Relaxed point defects in Lu3Ga5O12 (Ia-3d)

Each is one defect in a periodic cell, named by the atoms that it adds and removes. Nearby atoms may have rearranged, and its site needn't be the most stable one. Unless it was free, the lattice is the bulk crystal's, which may come from another functional.

One interstitial Mg atom (Ga20Lu12MgO48, charge +2), loosely relaxed in r2SCAN:
81
Lattice="6.0858 6.0858 -6.0858 6.0858 6.0858 6.0858 6.0858 -6.0858 -6.0858" pbc="T T T"
O 11.815 0.719 -10.33
Ga 11.053 -0.899 -9.795
O 13.372 2.316 -8.811
Mg 11.207 1.286 -8.479
O 9.34 1.272 -8.395
Ga 12.365 3.272 -7.594
O 8.389 3.436 -7.298
O 7.899 -0.35 -6.773
O 11.569 1.851 -6.578
O 6.804 -4.209 -6.417
O 12.922 4.35 -6.322
Ga 6.143 -6 -6.142
Ga 9.167 -1.507 -6.132
Lu 9.076 1.53 -6.117
Ga 9.153 4.581 -6.085
Lu 15.148 4.583 -6.106
O 6.8 1.82 -5.836
O 10.373 -0.272 -5.466
O 7.937 5.796 -5.387
O 14.01 6.477 -5.374
O 8.463 -2.689 -4.885
O 14.475 2.668 -4.903
O 9.842 3.341 -4.9
Lu 6.13 -2.938 -4.634
Lu 12.159 3.045 -4.557
Ga 6.194 2.878 -4.544
O 6.377 -0.685 -4.253
O 11.861 5.395 -4.267
O 12.483 0.689 -4.249
O 8.777 1.211 -3.762
O 15.413 4.797 -3.783
O 9.499 7.324 -3.732
O 4.876 2.378 -3.369
O 7.316 3.736 -3.369
O 13.322 8.487 -3.379
Lu 10.621 0.006 -3.053
Lu 7.757 6.065 -3.065
Lu 4.545 0.018 -3.044
Ga 7.59 0.015 -3.05
Ga 9.158 3.027 -3.044
Ga 15.128 2.98 -3.05
Ga 10.708 6.099 -3.049
Lu 13.758 6.114 -3.031
O 4.924 -2.511 -2.716
O 10.951 2.309 -2.722
O 13.349 3.72 -2.742
O 9.504 4.867 -2.374
O 8.738 -1.229 -2.337
O 2.704 1.191 -2.335
O 5.745 5.455 -2.015
O 6.401 0.714 -1.831
O 11.866 6.817 -1.835
Lu 12.181 9.138 -1.565
Lu 6.12 2.998 -1.505
Ga 12.149 3.05 -1.545
O 3.754 3.367 -1.258
O 8.46 2.718 -1.219
O 9.862 8.862 -1.196
O 4.291 -0.33 -0.714
O 10.359 0.295 -0.673
O 7.931 6.397 -0.736
O 11.458 4.268 -0.358
Ga 6.093 0.075 0.045
Lu 3.07 1.544 -0.009
Ga 9.169 1.539 0.017
Lu 9.151 4.567 -0.015
Ga 6.137 6.091 0.028
Ga 12.162 6.071 -0.041
Ga 9.147 7.609 -0.029
O 5.367 1.865 0.323
O 6.771 4.273 0.272
O 10.356 6.427 0.687
O 11.479 10.439 0.655
O 9.843 2.758 1.219
Ga 6.053 3.098 1.498
O 8.814 4.881 2.348
O 4.858 3.805 2.697
Ga 3.07 3.058 3.02
Ga 9.054 3.062 3.03
Ga 7.591 6.066 3.051
O 6.389 5.376 4.279

One interstitial Mg atom (Ga20Lu12MgO48), loosely relaxed in r2SCAN:
81
Lattice="6.0858 6.0858 -6.0858 6.0858 6.0858 6.0858 6.0858 -6.0858 -6.0858" pbc="T T T"
O 11.813 0.693 -10.297
Ga 10.643 -0.491 -9.363
O 13.333 2.33 -8.804
O 9.548 1.049 -8.54
Mg 11.415 1.53 -8.376
Ga 12.449 3.532 -7.624
O 8.466 3.319 -7.324
O 7.904 -0.299 -6.784
O 11.624 1.993 -6.509
O 6.773 -4.249 -6.391
O 12.997 4.412 -6.178
Ga 6.091 -6.071 -6.09
Ga 9.157 -1.491 -6.125
Ga 9.161 4.55 -6.119
Lu 15.229 4.57 -6.107
Lu 9.066 1.527 -6.042
O 6.786 1.859 -5.747
O 10.361 -0.256 -5.433
O 7.93 5.752 -5.414
O 14.007 6.545 -5.332
O 8.453 -2.694 -4.897
O 14.455 2.598 -4.888
O 9.823 3.346 -4.878
Lu 6.123 -2.94 -4.644
Lu 12.165 3.051 -4.565
Ga 6.056 3.046 -4.545
O 6.379 -0.692 -4.253
O 12.474 0.696 -4.232
O 11.831 5.434 -4.224
O 15.294 4.733 -3.88
O 8.784 1.191 -3.75
O 9.437 7.305 -3.748
O 4.838 2.303 -3.37
O 13.363 8.443 -3.354
O 7.287 3.745 -3.35
Lu 7.684 5.996 -3.096
Lu 4.556 0.026 -3.045
Ga 7.579 0.006 -3.026
Lu 10.633 -0.001 -3.045
Ga 9.131 3.024 -3.044
Ga 10.653 6.121 -3.014
Lu 13.679 6.094 -3.045
O 4.893 -2.539 -2.73
O 10.934 2.304 -2.723
O 13.342 3.704 -2.709
O 9.485 4.857 -2.359
O 8.755 -1.243 -2.329
O 2.696 1.181 -2.293
O 5.788 5.597 -1.85
O 6.405 0.751 -1.808
O 11.843 6.837 -1.815
Lu 6.084 3.035 -1.524
Ga 12.133 3.017 -1.531
Lu 12.164 9.145 -1.511
O 3.748 3.407 -1.273
O 8.426 2.735 -1.227
O 9.825 8.819 -1.22
O 4.302 -0.34 -0.711
O 10.334 0.319 -0.711
O 7.949 6.373 -0.742
O 11.475 4.281 -0.365
Lu 3.039 1.528 -0.006
Ga 9.153 1.555 -0.01
Lu 9.15 4.57 -0.027
Ga 6.145 6.127 0.043
Ga 12.161 6.114 -0.01
Ga 9.137 7.585 -0.031
Ga 6.103 0.106 0.07
O 5.333 1.88 0.332
O 6.78 4.267 0.3
O 11.448 10.365 0.347
O 10.352 6.407 0.699
O 9.867 2.764 1.181
Ga 6.083 3.077 1.52
O 8.822 4.877 2.346
O 4.864 3.771 2.714
Ga 3.052 3.034 3.02
Ga 9.083 3.027 2.986
Ga 7.598 6.062 3.047
Ga 9.044 9.035 3.016
O 6.403 5.372 4.263

One interstitial Mg atom (Ga20Lu12MgO48, charge +1, atomic moments summing to 0.8 μB), loosely relaxed in r2SCAN:
81
Lattice="6.0858 6.0858 -6.0858 6.0858 6.0858 6.0858 6.0858 -6.0858 -6.0858" pbc="T T T"
O 11.782 0.675 -10.32
Ga 11.1 -1.008 -9.726
O 13.356 2.319 -8.823
Mg 11.182 1.265 -8.475
O 9.319 1.293 -8.366
Ga 12.354 3.275 -7.595
O 8.377 3.449 -7.284
O 7.897 -0.348 -6.765
O 11.554 1.89 -6.566
O 6.787 -4.225 -6.404
O 12.931 4.357 -6.329
Ga 9.173 -1.501 -6.131
Lu 9.055 1.542 -6.1
Ga 9.15 4.584 -6.072
Lu 15.178 4.588 -6.113
O 6.789 1.832 -5.777
O 10.363 -0.266 -5.444
O 7.925 5.794 -5.388
O 14.006 6.488 -5.374
O 8.463 -2.697 -4.898
O 14.487 2.67 -4.906
O 9.862 3.347 -4.899
Lu 6.116 -2.955 -4.627
Lu 12.173 3.053 -4.567
Ga 6.126 2.969 -4.532
O 12.488 0.707 -4.274
O 11.864 5.409 -4.259
O 6.388 -0.702 -4.242
O 8.801 1.202 -3.753
O 15.403 4.825 -3.814
O 9.485 7.313 -3.74
O 4.852 2.23 -3.396
O 7.391 3.69 -3.37
O 13.325 8.488 -3.38
Lu 10.628 0 -3.068
Lu 7.731 6.043 -3.057
Lu 4.548 0.004 -3.04
Ga 7.596 0.023 -3.048
Ga 9.186 3.019 -3.037
Ga 10.706 6.11 -3.038
Lu 13.771 6.122 -3.032
O 4.911 -2.488 -2.713
O 10.976 2.314 -2.728
O 13.367 3.72 -2.738
O 9.516 4.871 -2.363
O 8.744 -1.232 -2.347
O 2.691 1.2 -2.323
O 5.782 5.561 -1.874
O 6.415 0.715 -1.821
O 11.867 6.823 -1.821
Lu 6.112 3.025 -1.545
Ga 12.169 3.048 -1.54
Lu 12.159 9.148 -1.535
O 3.762 3.381 -1.267
O 8.467 2.723 -1.21
O 9.826 8.833 -1.227
O 4.289 -0.328 -0.705
O 10.344 0.322 -0.7
O 7.958 6.398 -0.723
O 11.472 4.266 -0.355
Ga 12.201 0.056 -0.054
Ga 6.097 0.083 0.045
Lu 3.059 1.54 -0.018
Ga 9.168 1.546 0.026
Lu 9.148 4.566 -0.016
Ga 6.135 6.098 0.011
Ga 12.169 6.085 -0.02
Ga 9.162 7.604 -0.022
O 5.359 1.874 0.311
O 6.781 4.264 0.28
O 11.46 10.372 0.379
O 10.359 6.403 0.684
O 9.847 2.759 1.232
Ga 6.058 3.091 1.498
O 8.809 4.887 2.346
O 4.853 3.794 2.696
Ga 3.059 3.049 3.012
Ga 9.042 3.073 3.045
Ga 7.592 6.087 3.031
Ga 9.075 9.074 3.018
O 6.388 5.406 4.242
